Relaxed structures from a DFT study of these cases:
- Ti in place of one Ir atom in the top plane of the Ir(100) surface
- Ti in place of one Ir atom 1.8 Å below the Ir(100) surface
- Ti in place of one Ir atom 3.8 Å below the Ir(100) surface

They can include metastable forms, forms that only their symmetry keeps from distorting, and reference structures, such as a clean host or a free molecule. Many lattices were held, and may come from another functional. Learned potentials proposed many of the starting structures, and made any amorphous part.

A slab (47 Ir and 1 Ti atoms), relaxed in rev-vdW-DF2 with the first 16 atoms held:
48
Lattice="7.7231 0 0 0 7.7231 0 0 0 23.2" pbc="T T F"
Ir 1.931 0 5.5
Ir 5.792 0 5.5
Ir 0 1.931 5.5
Ir 3.862 1.931 5.5
Ir 1.931 3.862 5.5
Ir 5.792 3.862 5.5
Ir 0 5.792 5.5
Ir 3.862 5.792 5.5
Ir 0 0 7.431
Ir 3.862 0 7.431
Ir 1.931 1.931 7.431
Ir 5.792 1.931 7.431
Ir 0 3.862 7.431
Ir 3.862 3.862 7.431
Ir 1.931 5.792 7.431
Ir 5.792 5.792 7.431
Ir 3.864 1.931 9.361
Ir 7.721 1.931 9.362
Ir 1.931 3.864 9.361
Ir 5.792 3.865 9.351
Ir 3.865 5.792 9.351
Ir 7.72 5.792 9.351
Ir 1.931 7.721 9.361
Ir 5.792 7.72 9.351
Ir 0.004 0.003 11.289
Ir 3.859 0.003 11.289
Ir 1.931 1.931 11.292
Ir 5.793 1.931 11.252
Ir 0.004 3.859 11.29
Ir 3.858 3.858 11.289
Ir 1.931 5.792 11.252
Ir 5.793 5.792 11.295
Ir 5.793 0.012 13.206
Ir 5.793 3.851 13.206
Ir 0.012 5.793 13.206
Ir 3.851 5.793 13.206
Ir 1.931 0.03 13.278
Ir 0.03 1.931 13.278
Ir 3.833 1.931 13.278
Ir 1.931 3.832 13.278
Ir 5.793 1.931 15.053
Ir 3.888 3.889 15.054
Ir 7.697 3.888 15.054
Ir 1.932 5.793 15.052
Ir 5.793 5.793 15.067
Ir 3.889 7.697 15.054
Ir 7.697 7.697 15.054
Ti 1.931 1.931 15.164

A slab (47 Ir and 1 Ti atoms), relaxed in rev-vdW-DF2 with the first 16 atoms held:
48
Lattice="7.7231 0 0 0 7.7231 0 0 0 23.2" pbc="T T F"
Ir 1.931 0 5.5
Ir 5.792 0 5.5
Ir 0 1.931 5.5
Ir 3.862 1.931 5.5
Ir 1.931 3.862 5.5
Ir 5.792 3.862 5.5
Ir 0 5.792 5.5
Ir 3.862 5.792 5.5
Ir 0 0 7.431
Ir 3.862 0 7.431
Ir 1.931 1.931 7.431
Ir 5.792 1.931 7.431
Ir 0 3.862 7.431
Ir 3.862 3.862 7.431
Ir 1.931 5.792 7.431
Ir 5.792 5.792 7.431
Ir 1.931 0 9.333
Ir 5.792 3.862 9.333
Ir 5.792 0 9.356
Ir 0.001 1.932 9.358
Ir 3.861 1.932 9.358
Ir 1.931 3.862 9.369
Ir 0 5.792 9.358
Ir 3.861 5.792 9.358
Ir 0.001 0.001 11.285
Ir 3.861 0.001 11.285
Ir 1.931 1.938 11.298
Ir 5.793 1.932 11.285
Ir 0.007 3.862 11.298
Ir 3.855 3.862 11.298
Ir 1.931 5.786 11.299
Ir 5.793 5.793 11.285
Ir 5.792 0.001 13.216
Ir 3.862 1.931 13.225
Ir 7.722 1.931 13.225
Ir -0.001 5.794 13.225
Ir 3.862 5.794 13.225
Ir 1.931 0.001 13.251
Ti 1.931 3.862 13.285
Ir 5.792 3.862 13.251
Ir 3.879 0.001 15.055
Ir 7.705 0.001 15.056
Ir 5.792 1.914 15.056
Ir 1.931 1.959 15.053
Ir 0.028 3.862 15.053
Ir 3.834 3.862 15.053
Ir 1.931 5.765 15.053
Ir 5.792 5.811 15.056

A slab (47 Ir and 1 Ti atoms), relaxed in rev-vdW-DF2 with the first 16 atoms held:
48
Lattice="7.7231 0 0 0 7.7231 0 0 0 23.2" pbc="T T F"
Ir 1.931 0 5.5
Ir 5.792 0 5.5
Ir 0 1.931 5.5
Ir 3.862 1.931 5.5
Ir 1.931 3.862 5.5
Ir 5.792 3.862 5.5
Ir 0 5.792 5.5
Ir 3.862 5.792 5.5
Ir 0 0 7.431
Ir 3.862 0 7.431
Ir 1.931 1.931 7.431
Ir 5.792 1.931 7.431
Ir 0 3.862 7.431
Ir 3.862 3.862 7.431
Ir 1.931 5.792 7.431
Ir 5.792 5.792 7.431
Ir 1.934 0 9.357
Ir 5.789 0 9.357
Ir 0 1.934 9.357
Ir 3.862 1.94 9.372
Ir 1.94 3.862 9.372
Ir 5.783 3.862 9.372
Ir 0 5.789 9.357
Ir 3.862 5.783 9.372
Ir 0 0 11.292
Ir 3.862 0 11.294
Ir 1.929 1.93 11.289
Ir 5.793 1.93 11.289
Ir 0 3.862 11.294
Ti 3.862 3.861 11.268
Ir 1.93 5.794 11.289
Ir 5.793 5.793 11.289
Ir 1.938 0 13.244
Ir 5.785 0 13.244
Ir 0 1.938 13.244
Ir 3.861 1.954 13.227
Ir 1.954 3.861 13.227
Ir 5.769 3.862 13.226
Ir 0 5.785 13.245
Ir 3.861 5.769 13.226
Ir 0 0 15.055
Ir 3.861 0 15.086
Ir 1.93 1.93 15.07
Ir 5.793 1.93 15.07
Ir 0 3.861 15.086
Ir 3.861 3.861 15.059
Ir 1.93 5.793 15.07
Ir 5.793 5.793 15.07
